Relaxed crystal structures

Ca2PtIrO6 (C2/m), relaxed in r2SCAN:
{"group": "C2/m", "cell": {"a": 9.856, "b": 3.161, "c": 7.297, "beta": 90.15}, "sites": [["Ca", "4i", 0.2482, 0, 0.2546], ["Pt", "2a", 0, 0, 0], ["Ir", "2c", 0, 0, 0.5], ["O", "4i", 0.0807, 0, 0.7463], ["O", "4i", 0.3712, 0, 0.9552], ["O", "4i", 0.3744, 0, 0.5511]]}

Ca2PtIrO6 (P21/c), relaxed in r2SCAN:
{"group": "P2_1/n", "cell": {"a": 5.297, "b": 5.688, "c": 7.64, "beta": 90.4}, "sites": [["Ca", "4e", 0.9769, 0.0682, 0.2504], ["Pt", "2c", 0, 0.5, 0], ["Ir", "2b", 0.5, 0, 0], ["O", "4e", 0.1118, 0.4553, 0.2539], ["O", "4e", 0.6837, 0.3044, 0.0548], ["O", "4e", 0.1915, 0.1942, 0.9458]]}

K2Ir3O8 (C2/m), relaxed in r2SCAN:
{"group": "C2/m", "cell": {"a": 12.411, "b": 6.254, "c": 5.363, "beta": 109.07}, "sites": [["K", "4i", 0.2757, 0, 0.8258], ["Ir", "2a", 0, 0, 0], ["Ir", "4h", 0, 0.2561, 0.5], ["O", "4i", 0.0851, 0, 0.4006], ["O", "4i", 0.4073, 0, 0.5259], ["O", "8j", 0.0808, 0.2189, 0.8693]]}

IrO2 (P42/mnm), relaxed in PBEsol:
{"group": "P4_2/mnm", "cell": {"a": 4.471, "c": 3.154}, "sites": [["Ir", "2a", 0, 0, 0], ["O", "4f", 0.3088, 0.3088, 0]]}
